Relaxed structures from a DFT study of a vacancy of Ga in free-standing monolayer GaTe

They can include metastable forms and reference structures, such as a clean host or a free molecule. Learned potentials proposed many of the starting structures, and made any amorphous part.

A slab (Ga71Te72, charge -2, net moment 1 μB), relaxed in HSE06:
143
Lattice="24.5458 0 0 -12.2729 21.2573 0 0 0 21" pbc="T T F"
Te 4.078 2.356 8.004
Te 8.173 2.358 8.036
Te 12.273 2.363 8.026
Te 16.372 2.358 8.036
Te 20.468 2.356 8.004
Te -2.041 5.912 7.998
Te 2.041 5.912 7.998
Te 6.128 5.901 8.035
Te 10.224 5.905 8.029
Te 14.321 5.905 8.029
Te 18.418 5.901 8.035
Te -4.092 9.449 8.028
Te 0 9.447 8.034
Te 4.092 9.449 8.028
Te 8.181 9.45 8.027
Te 16.364 9.45 8.027
Te 12.273 9.453 8.029
Te -6.137 12.992 8.028
Te -2.045 12.992 8.025
Te 2.045 12.992 8.025
Te 6.137 12.992 8.028
Te 10.227 13.003 8.036
Te 14.318 13.003 8.036
Te -8.175 16.537 8
Te -4.093 16.536 8.034
Te 0 16.534 8.025
Te 4.093 16.536 8.034
Te 8.175 16.537 8
Te 12.273 16.551 8.005
Te -6.134 20.071 7.999
Te -2.045 20.078 8.028
Te 2.045 20.078 8.028
Te 6.134 20.071 7.999
Te 0 2.22 8.267
Te -10.354 20.152 8.272
Te 10.354 20.152 8.273
Ga -2.019 3.538 9.274
Ga 2.019 3.539 9.274
Ga 6.092 3.519 9.273
Ga 10.218 3.535 9.274
Ga 14.328 3.535 9.274
Ga 18.454 3.519 9.273
Ga -4.063 7.075 9.272
Ga 0 7.062 9.27
Ga 4.063 7.075 9.272
Ga 8.169 7.084 9.274
Ga 12.273 7.087 9.273
Ga 16.377 7.084 9.274
Ga -6.133 10.633 9.274
Ga -2.045 10.628 9.274
Ga 2.045 10.628 9.274
Ga 6.133 10.633 9.274
Ga 10.224 10.644 9.274
Ga 14.322 10.644 9.274
Ga -8.179 14.205 9.273
Ga -4.092 14.174 9.274
Ga 0 14.173 9.273
Ga 4.092 14.174 9.274
Ga 8.179 14.205 9.273
Ga 12.273 14.225 9.273
Ga -10.22 17.742 9.277
Ga -6.158 17.728 9.271
Ga -2.047 17.716 9.274
Ga 2.047 17.716 9.274
Ga 6.158 17.728 9.271
Ga 10.22 17.742 9.277
Ga -8.2 21.24 9.276
Ga -4.116 21.24 9.272
Ga 4.116 21.24 9.272
Ga 8.2 21.24 9.276
Ga 0 21.254 9.274
Ga 0 0.002 10.505
Ga -2.02 3.538 11.723
Ga 2.02 3.538 11.723
Ga 6.092 3.519 11.727
Ga 10.218 3.535 11.726
Ga 14.328 3.535 11.726
Ga 18.454 3.519 11.727
Ga -4.063 7.074 11.727
Ga 0 7.062 11.729
Ga 4.063 7.074 11.727
Ga 8.169 7.084 11.726
Ga 12.273 7.087 11.726
Ga 16.377 7.084 11.726
Ga -6.133 10.632 11.726
Ga -2.045 10.628 11.726
Ga 2.045 10.628 11.726
Ga 6.132 10.632 11.726
Ga 10.224 10.643 11.726
Ga 14.322 10.643 11.726
Ga -8.179 14.204 11.728
Ga -4.092 14.174 11.726
Ga 0 14.173 11.726
Ga 4.092 14.174 11.726
Ga 8.179 14.204 11.728
Ga 12.273 14.225 11.728
Ga -10.22 17.742 11.725
Ga -6.158 17.728 11.73
Ga -2.047 17.716 11.726
Ga 2.047 17.716 11.726
Ga 6.158 17.728 11.73
Ga 10.22 17.742 11.725
Ga -8.2 21.239 11.725
Ga -4.116 21.24 11.728
Ga 4.116 21.24 11.728
Ga 8.2 21.239 11.725
Ga 0 21.254 11.726
Te 0 2.216 12.727
Te -10.353 20.151 12.732
Te 10.353 20.151 12.732
Te 4.078 2.356 12.996
Te 8.173 2.358 12.964
Te 12.273 2.362 12.973
Te 16.372 2.358 12.964
Te 20.468 2.356 12.996
Te -2.041 5.911 13
Te 2.041 5.911 13
Te 6.128 5.901 12.964
Te 10.224 5.905 12.971
Te 14.321 5.905 12.97
Te 18.418 5.901 12.965
Te -4.092 9.449 12.972
Te 0 9.446 12.966
Te 4.091 9.449 12.972
Te 8.181 9.45 12.973
Te 16.365 9.45 12.973
Te 12.273 9.453 12.971
Te -6.137 12.991 12.972
Te -2.045 12.992 12.975
Te 2.045 12.992 12.975
Te 6.137 12.991 12.972
Te 10.227 13.002 12.965
Te 14.318 13.002 12.965
Te -8.175 16.536 13.002
Te -4.093 16.536 12.966
Te 0 16.534 12.975
Te 4.093 16.536 12.966
Te 8.175 16.536 13.002
Te 12.273 16.55 12.997
Te -6.134 20.071 13.002
Te -2.045 20.078 12.972
Te 2.045 20.078 12.972
Te 6.134 20.071 13.002

A slab (Ga71Te72, charge -2, net moment 1 μB), relaxed in HSE06:
143
Lattice="24.5458 0 0 -12.2729 21.2573 0 0 0 21" pbc="T T F"
Te 4.077 2.354 8.003
Te 8.173 2.357 8.034
Te 12.273 2.36 8.026
Te 16.373 2.356 8.035
Te 20.469 2.354 8.005
Te -2.041 5.91 7.999
Te 2.041 5.91 7.998
Te 6.128 5.9 8.034
Te 10.224 5.903 8.028
Te 14.322 5.903 8.028
Te 18.419 5.9 8.034
Te -4.091 9.448 8.027
Te 0 9.445 8.033
Te 4.092 9.448 8.027
Te 8.181 9.448 8.026
Te 16.365 9.448 8.026
Te 12.273 9.451 8.028
Te -6.137 12.99 8.027
Te -2.044 12.991 8.024
Te 2.045 12.991 8.025
Te 6.137 12.991 8.028
Te 10.227 13.001 8.035
Te 14.319 13.001 8.035
Te -8.176 16.535 7.999
Te -4.093 16.535 8.034
Te 0 16.533 8.025
Te 4.093 16.535 8.035
Te 8.176 16.536 8
Te 12.273 16.549 8.005
Te -6.134 20.07 7.998
Te -2.045 20.077 8.027
Te 2.046 20.077 8.028
Te 6.135 20.069 7.999
Te 0.001 2.22 8.266
Te -10.351 20.149 8.268
Te 10.355 20.15 8.276
Ga -2.019 3.537 9.276
Ga 2.02 3.537 9.276
Ga 6.092 3.517 9.271
Ga 10.218 3.533 9.273
Ga 14.328 3.533 9.274
Ga 18.454 3.517 9.272
Ga -4.062 7.073 9.271
Ga 0 7.061 9.269
Ga 4.063 7.073 9.271
Ga 8.169 7.082 9.273
Ga 12.273 7.085 9.273
Ga 16.377 7.082 9.273
Ga -6.132 10.631 9.273
Ga -2.045 10.627 9.273
Ga 2.045 10.627 9.273
Ga 6.133 10.631 9.274
Ga 10.224 10.641 9.273
Ga 14.322 10.641 9.273
Ga -8.179 14.202 9.272
Ga -4.092 14.173 9.273
Ga 0 14.172 9.273
Ga 4.093 14.173 9.275
Ga 8.18 14.202 9.273
Ga 12.273 14.222 9.272
Ga -10.22 17.74 9.277
Ga -6.158 17.727 9.269
Ga -2.047 17.715 9.273
Ga 2.047 17.715 9.275
Ga 6.158 17.727 9.272
Ga 10.221 17.738 9.279
Ga -8.199 21.238 9.276
Ga -4.116 21.239 9.271
Ga 4.117 21.24 9.273
Ga 8.199 21.239 9.279
Ga 0 21.252 9.274
Ga 0 0 10.492
Ga -2.019 3.537 11.725
Ga 2.018 3.536 11.725
Ga 6.092 3.517 11.725
Ga 10.218 3.533 11.725
Ga 14.328 3.533 11.725
Ga 18.454 3.517 11.726
Ga -4.062 7.073 11.727
Ga 0 7.061 11.729
Ga 4.062 7.073 11.726
Ga 8.169 7.082 11.725
Ga 12.273 7.086 11.725
Ga 16.377 7.082 11.725
Ga -6.132 10.631 11.725
Ga -2.045 10.627 11.725
Ga 2.045 10.627 11.725
Ga 6.132 10.631 11.725
Ga 10.224 10.642 11.725
Ga 14.322 10.641 11.725
Ga -8.179 14.202 11.727
Ga -4.092 14.173 11.725
Ga 0 14.172 11.726
Ga 4.092 14.173 11.727
Ga 8.178 14.203 11.729
Ga 12.273 14.223 11.727
Ga -10.219 17.74 11.726
Ga -6.158 17.726 11.729
Ga -2.047 17.715 11.726
Ga 2.047 17.714 11.727
Ga 6.158 17.727 11.731
Ga 10.219 17.742 11.728
Ga -8.202 21.236 11.725
Ga -4.117 21.238 11.726
Ga 4.116 21.238 11.728
Ga 8.202 21.236 11.727
Ga 0 21.252 11.726
Te 0 2.212 12.726
Te 10.355 20.149 12.735
Te -10.357 20.15 12.728
Te 4.078 2.354 12.994
Te 8.173 2.357 12.963
Te 12.273 2.361 12.973
Te 16.373 2.357 12.964
Te 20.468 2.355 12.995
Te -2.041 5.911 13
Te 2.041 5.91 13
Te 6.128 5.899 12.963
Te 10.224 5.903 12.97
Te 14.322 5.903 12.97
Te 18.418 5.899 12.964
Te -4.091 9.447 12.971
Te 0 9.446 12.965
Te 4.091 9.447 12.971
Te 8.181 9.448 12.973
Te 16.365 9.448 12.973
Te 12.273 9.451 12.97
Te -6.137 12.99 12.971
Te -2.045 12.991 12.975
Te 2.044 12.991 12.975
Te 6.137 12.989 12.972
Te 10.228 13 12.964
Te 14.319 13 12.964
Te -8.174 16.534 13.001
Te -4.093 16.534 12.965
Te 0 16.532 12.975
Te 4.093 16.534 12.966
Te 8.175 16.534 13.002
Te 12.273 16.548 12.996
Te -6.134 20.069 13
Te -2.046 20.077 12.971
Te 2.045 20.077 12.972
Te 6.133 20.069 13.002

A slab (Ga71Te72, charge +2, net moment 1 μB), relaxed in r2SCAN+rVV10:
143
Lattice="24.3866 0 0 -12.1933 21.1194 0 0 0 21" pbc="T T F"
Te 0 2.396 7.887
Te 4.152 2.325 7.972
Te 2.047 5.922 8.003
Te -6.034 19.927 8.048
Te 8.178 2.343 8.077
Te 12.219 2.346 8.114
Te 16.262 2.343 8.128
Te 20.285 2.319 8.101
Te -2.064 5.906 8.063
Te 6.122 5.883 8.074
Te 10.177 5.875 8.107
Te 14.226 5.872 8.125
Te 18.27 5.873 8.12
Te -4.081 9.405 8.115
Te -0.006 9.409 8.075
Te 4.072 9.393 8.106
Te 8.136 9.396 8.115
Te 12.195 9.395 8.127
Te 16.251 9.395 8.129
Te -6.107 12.917 8.134
Te -2.032 12.905 8.116
Te 2.035 12.906 8.115
Te 6.098 12.906 8.133
Te 10.156 12.908 8.132
Te 14.222 12.912 8.132
Te -8.122 16.431 8.088
Te -4.05 16.414 8.105
Te 0.01 16.418 8.119
Te 4.071 16.42 8.133
Te 8.127 16.436 8.138
Te 12.161 16.412 8.082
Te -10.101 19.946 8.092
Te -1.996 19.937 8.105
Te 2.053 19.939 8.124
Te 6.107 19.933 8.131
Te 10.187 19.956 8.251
Ga 2.081 3.528 9.086
Ga 0.093 0.096 9.176
Ga -2.015 3.519 9.18
Ga 4.165 0.01 9.288
Ga 8.17 -0.001 9.345
Ga 6.147 3.532 9.3
Ga 4.083 7.04 9.332
Ga 0.002 7.061 9.294
Ga -6.076 17.596 9.346
Ga 14.205 17.559 9.304
Ga 12.216 0.001 9.378
Ga 20.281 0.003 9.421
Ga 10.192 3.53 9.366
Ga 14.23 3.529 9.389
Ga 18.271 3.535 9.38
Ga 8.15 7.05 9.365
Ga 12.196 7.05 9.388
Ga 16.239 7.054 9.393
Ga 20.288 7.066 9.362
Ga -2.035 10.562 9.372
Ga 2.033 10.56 9.365
Ga 6.104 10.556 9.386
Ga 10.163 10.559 9.392
Ga 14.22 10.563 9.396
Ga 18.273 10.573 9.395
Ga -8.138 14.095 9.384
Ga -4.059 14.076 9.383
Ga 0.003 14.073 9.383
Ga 4.062 14.072 9.393
Ga 8.126 14.075 9.397
Ga 12.188 14.074 9.387
Ga 10.166 17.539 9.427
Ga -2.02 17.593 9.375
Ga 2.035 17.592 9.391
Ga 6.089 17.589 9.408
Ga 4.069 21.116 9.392
Ga 2.235 3.43 11.507
Ga 22.036 3.672 11.593
Ga 4.202 0.013 11.711
Te 0.316 0.87 11.726
Ga 6.165 3.541 11.731
Ga 0.003 7.019 11.716
Ga 14.142 17.57 11.718
Ga 8.167 0.004 11.774
Ga 12.206 0.001 11.805
Ga 10.188 3.532 11.793
Ga 14.227 3.532 11.817
Ga 18.251 3.544 11.812
Ga 4.051 6.974 11.763
Ga 8.142 7.047 11.793
Ga 12.191 7.05 11.816
Ga 16.231 7.057 11.821
Ga 20.26 7.071 11.793
Ga -2.029 10.545 11.8
Ga 2.025 10.536 11.792
Ga 6.084 10.52 11.814
Ga 10.158 10.556 11.82
Ga 14.218 10.566 11.824
Ga 18.266 10.579 11.823
Ga -4.062 14.072 11.809
Ga -0.001 14.065 11.811
Ga 4.054 14.058 11.819
Ga 8.113 14.056 11.826
Ga 12.183 14.076 11.818
Ga 16.227 14.115 11.815
Ga -6.082 17.6 11.772
Ga -2.029 17.592 11.802
Ga 2.027 17.589 11.818
Ga 6.082 17.585 11.835
Ga 10.14 17.57 11.849
Ga 4.056 21.113 11.82
Ga 8.099 21.081 11.842
Te 1.956 5.666 12.934
Te -10.173 20.077 12.895
Te 4.092 2.337 12.984
Te 8.14 2.345 13.039
Te -2.021 5.831 13.005
Te 6.092 5.846 13.033
Te 0.001 9.321 13.043
Te -8.175 16.536 13.045
Te 12.201 2.345 13.074
Te 16.263 2.341 13.089
Te 20.363 2.344 13.068
Te 10.157 5.865 13.07
Te 14.218 5.87 13.088
Te 18.279 5.873 13.084
Te 4.029 9.309 13.051
Te -4.067 9.393 13.078
Te 8.124 9.374 13.08
Te 12.189 9.391 13.088
Te 16.251 9.396 13.093
Te -6.117 12.944 13.077
Te -2.033 12.885 13.072
Te 2.022 12.872 13.074
Te 6.077 12.872 13.082
Te 10.156 12.907 13.085
Te 14.218 12.924 13.084
Te -4.075 16.426 13.062
Te -0.008 16.413 13.076
Te 4.052 16.407 13.089
Te 8.104 16.409 13.11
Te 12.194 16.437 13.099
Te -6.065 19.941 13.052
Te -2.025 19.944 13.061
Te 2.032 19.939 13.082
Te 6.076 19.935 13.113
Te 10.103 19.909 13.094

A slab (Ga71Te72, charge +2, net moment 1 μB), relaxed in rev-vdW-DF2:
143
Lattice="24.6431 0 0 -12.3216 21.3416 0 0 0 21" pbc="T T F"
Te 0.007 2.42 7.825
Te 4.212 2.346 7.936
Te 8.272 2.367 8.049
Te -2.087 5.971 8.049
Te 2.071 5.996 7.974
Te 6.192 5.951 8.044
Te -6.094 20.136 8.022
Te 20.497 2.336 8.097
Te 12.353 2.371 8.096
Te 16.437 2.366 8.111
Te 10.289 5.938 8.084
Te 14.378 5.934 8.107
Te 18.462 5.934 8.104
Te -4.125 9.506 8.099
Te -0.007 9.512 8.051
Te 4.115 9.495 8.083
Te 8.223 9.499 8.094
Te 12.325 9.497 8.108
Te 16.423 9.497 8.114
Te -2.055 13.04 8.101
Te 2.056 13.042 8.097
Te 6.163 13.044 8.116
Te 10.264 13.048 8.116
Te -6.173 13.055 8.122
Te 14.371 13.052 8.118
Te -8.211 16.609 8.071
Te -4.094 16.586 8.089
Te 0.01 16.59 8.104
Te 4.115 16.594 8.116
Te 8.215 16.615 8.127
Te 12.283 16.591 8.07
Te -2.016 20.147 8.09
Te 2.078 20.149 8.11
Te 6.175 20.142 8.118
Te -10.21 20.167 8.078
Te 10.299 20.171 8.254
Ga 2.111 3.568 9.048
Ga 0.097 0.123 9.18
Ga -2.02 3.549 9.156
Ga 4.216 0.013 9.284
Ga 8.255 0.002 9.343
Ga 6.22 3.573 9.286
Ga 0.005 7.142 9.292
Ga 4.131 7.116 9.326
Ga -6.141 17.785 9.346
Ga 14.35 17.752 9.302
Ga 12.347 0.002 9.379
Ga 10.302 3.57 9.362
Ga 14.385 3.568 9.39
Ga 18.463 3.575 9.386
Ga 8.239 7.127 9.359
Ga 12.327 7.126 9.387
Ga 16.411 7.13 9.395
Ga 20.498 7.143 9.366
Ga -2.056 10.673 9.375
Ga 2.054 10.67 9.364
Ga 6.169 10.668 9.384
Ga 10.271 10.673 9.392
Ga 14.37 10.677 9.399
Ga 18.466 10.686 9.4
Ga -8.226 14.249 9.388
Ga -4.102 14.225 9.388
Ga 0.003 14.22 9.385
Ga 4.104 14.22 9.393
Ga 8.212 14.226 9.4
Ga 12.315 14.226 9.391
Ga 10.271 17.726 9.449
Ga -2.042 17.777 9.376
Ga 2.058 17.776 9.392
Ga 6.152 17.773 9.413
Ga 4.116 21.339 9.398
Ga 8.17 21.337 9.444
Ga 2.218 3.403 11.506
Ga 22.31 3.673 11.618
Ga 4.246 0.019 11.737
Ga 6.234 3.582 11.746
Ga 0.007 7.087 11.743
Ga 14.28 17.771 11.746
Ga 8.247 0.008 11.803
Ga 12.333 0.002 11.837
Te 0.319 0.954 11.756
Ga 10.296 3.571 11.82
Ga 14.38 3.569 11.849
Ga 18.444 3.579 11.848
Ga 4.087 7.035 11.788
Ga 8.23 7.122 11.818
Ga 12.32 7.125 11.846
Ga 20.474 7.142 11.827
Ga 2.045 10.641 11.822
Ga 6.144 10.625 11.844
Ga -2.049 10.651 11.834
Ga 10.265 10.668 11.85
Ga -4.106 14.221 11.844
Ga -0.002 14.211 11.843
Ga 4.094 14.204 11.85
Ga -6.152 17.79 11.803
Ga -2.054 17.778 11.835
Ga 2.047 17.773 11.849
Ga 16.403 7.131 11.854
Ga 14.368 10.678 11.857
Ga 18.459 10.69 11.86
Ga 8.195 14.204 11.859
Ga 12.309 14.228 11.852
Ga 16.393 14.271 11.851
Ga 6.144 17.769 11.872
Ga 10.239 17.766 11.903
Ga 4.102 21.333 11.856
Ga 8.196 21.288 11.895
Te 1.972 5.693 12.95
Te -10.297 20.325 12.928
Te 4.141 2.371 13.012
Te -2.038 5.878 13.038
Te 8.225 2.375 13.083
Te 12.329 2.371 13.121
Te 16.434 2.364 13.144
Te 20.582 2.367 13.114
Te 6.157 5.906 13.072
Te 10.263 5.928 13.116
Te 14.367 5.932 13.138
Te 18.472 5.934 13.137
Te 0.003 9.412 13.093
Te 4.067 9.397 13.097
Te -4.108 9.489 13.133
Te 8.209 9.472 13.126
Te 12.317 9.49 13.138
Te 16.421 9.495 13.146
Te -2.055 13.019 13.123
Te 2.042 13.003 13.123
Te 6.137 13.003 13.13
Te 10.261 13.043 13.136
Te -6.184 13.084 13.13
Te 14.366 13.062 13.136
Te -4.123 16.602 13.112
Te -0.01 16.585 13.125
Te 4.09 16.576 13.141
Te -8.269 16.724 13.096
Te 2.051 20.146 13.132
Te -6.134 20.153 13.102
Te -2.051 20.155 13.108
Te 8.18 16.575 13.169
Te 12.322 16.614 13.155
Te 6.134 20.139 13.175
Te 10.213 20.115 13.156

A slab (Ga71Te72, charge +1), relaxed in r2SCAN+rVV10:
143
Lattice="24.3866 0 0 -12.1933 21.1194 0 0 0 21" pbc="T T F"
Te 0.038 2.427 7.794
Te 4.197 2.324 7.851
Te 2.061 5.954 7.868
Te 8.213 2.343 7.999
Te -2.065 5.897 8.029
Te 6.139 5.898 7.984
Te 10.198 5.881 8.044
Te -0.01 9.414 8.013
Te 4.08 9.407 8.038
Te -6.033 19.929 7.993
Te 12.249 2.344 8.063
Te 16.29 2.332 8.105
Te 20.309 2.287 8.124
Te 14.242 5.87 8.086
Te 18.278 5.86 8.09
Te -4.086 9.406 8.075
Te 8.149 9.414 8.054
Te 12.205 9.406 8.086
Te 16.255 9.399 8.098
Te -6.119 12.931 8.106
Te -2.039 12.907 8.074
Te 2.036 12.914 8.068
Te 6.102 12.92 8.089
Te 10.162 12.93 8.108
Te 14.216 12.93 8.112
Te -4.059 16.417 8.065
Te 0.011 16.419 8.082
Te 4.082 16.428 8.12
Te 12.139 16.446 8.104
Te -8.149 16.458 8.076
Te -1.987 19.934 8.054
Te 2.068 19.935 8.091
Te -10.12 19.989 8.092
Te 8.142 16.461 8.158
Te 6.136 19.932 8.151
Te 10.219 19.982 8.324
Ga 2.152 3.575 8.983
Ga -1.965 3.503 9.135
Ga 4.176 0.043 9.233
Ga 0.106 0.195 9.195
Ga 6.169 3.538 9.199
Ga 4.082 7.038 9.239
Ga 0.027 7.053 9.216
Ga 8.173 0.004 9.279
Ga 12.226 -0.002 9.33
Ga 10.215 3.532 9.298
Ga 14.256 3.524 9.35
Ga 8.16 7.06 9.288
Ga 12.208 7.055 9.336
Ga 20.293 7.064 9.325
Ga -2.033 10.56 9.322
Ga 2.034 10.559 9.3
Ga 6.108 10.563 9.325
Ga 10.169 10.574 9.347
Ga -4.062 14.082 9.345
Ga 0.001 14.072 9.338
Ga -6.081 17.61 9.308
Ga -2.023 17.594 9.328
Ga 14.185 17.606 9.304
Ga 18.296 3.526 9.367
Ga 16.253 7.052 9.356
Ga 14.224 10.576 9.361
Ga 18.275 10.581 9.359
Ga -8.148 14.118 9.361
Ga 4.064 14.072 9.358
Ga 8.122 14.084 9.38
Ga 12.185 14.099 9.377
Ga 2.037 17.591 9.361
Ga 6.094 17.589 9.429
Ga 4.081 21.107 9.381
Ga 10.161 17.558 9.521
Ga 8.1 21.108 9.51
Ga 2.199 3.312 11.385
Ga 6.187 3.545 11.627
Ga 22.102 3.591 11.562
Ga 0.02 6.988 11.637
Ga 4.189 0.039 11.659
Ga 8.158 0.01 11.707
Te 0.378 1.144 11.7
Ga 10.21 3.531 11.723
Ga 4.017 6.924 11.669
Ga 8.145 7.054 11.714
Ga -2.027 10.532 11.749
Ga 2.021 10.519 11.726
Ga -6.096 17.613 11.733
Ga 14.097 17.644 11.716
Ga 14.252 3.523 11.777
Ga 18.283 3.518 11.797
Ga 12.199 7.052 11.763
Ga 16.246 7.051 11.784
Ga 20.269 7.055 11.753
Ga 6.068 10.498 11.751
Ga 10.161 10.569 11.774
Ga 14.222 10.575 11.788
Ga 18.269 10.584 11.787
Ga 4.045 14.045 11.784
Ga 8.081 14.046 11.806
Ga -4.067 14.075 11.77
Ga -0.008 14.057 11.764
Ga 12.178 14.107 11.807
Ga 16.211 14.143 11.792
Ga -2.04 17.592 11.755
Ga 2.018 17.58 11.788
Ga 0.009 21.115 11.756
Ga 4.061 21.086 11.808
Ga 6.078 17.575 11.858
Ga 10.086 17.628 11.946
Ga 8.177 20.989 11.931
Te 1.95 5.596 12.826
Te -10.222 20.206 12.843
Te 4.145 2.378 12.885
Te -2.004 5.809 12.922
Te 6.097 5.849 12.93
Te 12.21 2.345 13.017
Te 20.388 2.329 13.044
Te 8.156 2.358 12.953
Te 10.157 5.867 12.997
Te 14.222 5.869 13.038
Te 18.288 5.866 13.048
Te 0.005 9.295 12.97
Te 4.016 9.263 12.962
Te -4.064 9.386 13.031
Te 8.124 9.371 13.012
Te 12.191 9.391 13.038
Te 2.008 12.848 13.02
Te 6.051 12.826 13.04
Te -2.039 12.874 13.022
Te 10.15 12.906 13.05
Te -6.124 12.954 13.036
Te -4.086 16.431 13.017
Te -0.027 16.404 13.029
Te -8.194 16.572 13.008
Te -2.04 19.949 13.001
Te 2.005 19.933 13.047
Te -6.073 19.96 12.993
Te 16.273 2.333 13.058
Te 16.254 9.395 13.051
Te 14.216 12.927 13.054
Te 8.068 16.343 13.118
Te 4.022 16.384 13.065
Te 12.192 16.45 13.101
Te 6.044 19.926 13.119
Te 10.125 19.876 13.206

A slab (Ga71Te72, charge +1, net moment 2 μB), relaxed in rev-vdW-DF2:
143
Lattice="24.6431 0 0 -12.3216 21.3416 0 0 0 21" pbc="T T F"
Te 0 2.452 7.75
Te -2.091 6.018 7.918
Te 2.091 6.018 7.918
Te 4.189 2.318 7.997
Te 20.454 2.319 7.999
Te 6.193 5.942 8.04
Te 18.449 5.942 8.039
Te 0 9.542 8.002
Te 8.24 2.36 8.074
Te 12.322 2.369 8.091
Te 16.403 2.36 8.073
Te 10.279 5.935 8.086
Te 14.364 5.935 8.086
Te -4.133 9.524 8.059
Te 4.133 9.523 8.06
Te 8.229 9.51 8.095
Te 12.321 9.506 8.112
Te 16.414 9.51 8.095
Te -6.186 13.076 8.126
Te -2.063 13.063 8.085
Te 2.063 13.063 8.085
Te 6.186 13.076 8.126
Te 14.365 13.074 8.15
Te -4.124 16.606 8.125
Te 0 16.602 8.105
Te 4.123 16.606 8.125
Te -6.16 20.138 8.1
Te 6.16 20.138 8.101
Te -2.053 20.15 8.105
Te 2.054 20.15 8.104
Te 10.278 13.075 8.15
Te 12.322 16.636 8.173
Te -8.255 16.657 8.167
Te 8.254 16.657 8.165
Te -10.339 20.243 8.36
Te 10.34 20.243 8.356
Ga -2.072 3.599 9.032
Ga 2.074 3.599 9.033
Ga 0 7.147 9.209
Ga 6.185 3.571 9.311
Ga 18.456 3.571 9.311
Ga 4.131 7.134 9.291
Ga 20.512 7.134 9.289
Ga -2.056 10.68 9.332
Ga 2.057 10.681 9.332
Ga 4.179 0.019 9.428
Ga 12.322 0.002 9.376
Ga 16.428 -0.002 9.375
Ga 20.466 0.018 9.428
Ga 0 0.36 9.418
Ga 10.275 3.564 9.367
Ga 14.368 3.563 9.367
Ga 8.23 7.13 9.355
Ga 12.321 7.126 9.377
Ga 16.413 7.129 9.355
Ga 6.177 10.69 9.377
Ga 10.272 10.686 9.4
Ga 14.37 10.686 9.4
Ga 18.466 10.69 9.377
Ga -4.109 14.231 9.392
Ga 0 14.227 9.373
Ga 4.109 14.231 9.392
Ga -8.229 14.263 9.425
Ga 8.229 14.263 9.426
Ga 12.322 14.255 9.445
Ga -6.162 17.791 9.424
Ga -2.054 17.782 9.388
Ga 2.054 17.782 9.388
Ga 6.162 17.791 9.424
Ga -4.106 21.339 9.375
Ga 10.298 17.781 9.52
Ga 14.344 17.78 9.524
Ga 2.068 3.416 11.502
Ga 22.573 3.42 11.502
Ga 20.552 7.049 11.75
Ga 0.001 7.077 11.665
Ga 12.322 0.001 11.834
Ga 6.167 3.556 11.771
Ga 10.268 3.56 11.825
Ga 14.375 3.56 11.825
Ga 18.474 3.556 11.771
Ga 4.09 7.048 11.751
Ga 8.218 7.115 11.813
Ga 12.321 7.116 11.836
Ga 16.425 7.115 11.813
Ga -2.045 10.639 11.79
Ga 2.045 10.639 11.79
Ga 6.151 10.641 11.836
Ga 18.492 10.641 11.836
Ga -4.099 14.209 11.849
Ga 0 14.207 11.832
Ga 4.099 14.209 11.849
Ga -2.051 17.775 11.846
Ga 2.051 17.775 11.846
Ga -4.109 21.335 11.834
Ga 4.109 21.335 11.834
Te -0.002 1.519 11.914
Ga 10.265 10.668 11.858
Ga 14.377 10.668 11.858
Ga -8.213 14.233 11.886
Ga 8.212 14.233 11.886
Ga 12.322 14.24 11.907
Ga -6.16 17.784 11.884
Ga 6.16 17.784 11.884
Ga -8.198 21.303 11.88
Ga 8.201 21.302 11.881
Ga 10.287 17.801 11.969
Ga 14.355 17.803 11.973
Te -1.977 5.744 12.894
Te 1.976 5.742 12.895
Te 4.043 2.399 13.005
Te 20.599 2.399 13.004
Te 0 9.394 13.035
Te 8.193 2.374 13.092
Te 12.321 2.373 13.11
Te 16.449 2.374 13.093
Te 6.141 5.911 13.059
Te 10.26 5.926 13.107
Te 14.383 5.926 13.107
Te 18.502 5.911 13.06
Te -4.07 9.408 13.067
Te 4.07 9.408 13.066
Te 8.204 9.468 13.12
Te 12.321 9.478 13.132
Te 16.439 9.468 13.12
Te -6.143 13.014 13.131
Te -2.043 12.995 13.105
Te 2.044 12.995 13.105
Te 6.143 13.014 13.131
Te -4.094 16.581 13.137
Te 0 16.577 13.123
Te 4.094 16.581 13.137
Te -10.274 20.2 13.132
Te -2.052 20.153 13.119
Te 2.053 20.153 13.119
Te 10.274 20.197 13.134
Te 10.261 13.033 13.157
Te 14.382 13.032 13.157
Te -8.193 16.601 13.197
Te 8.193 16.602 13.197
Te -6.135 20.153 13.174
Te 6.135 20.153 13.173
Te 12.321 16.586 13.25
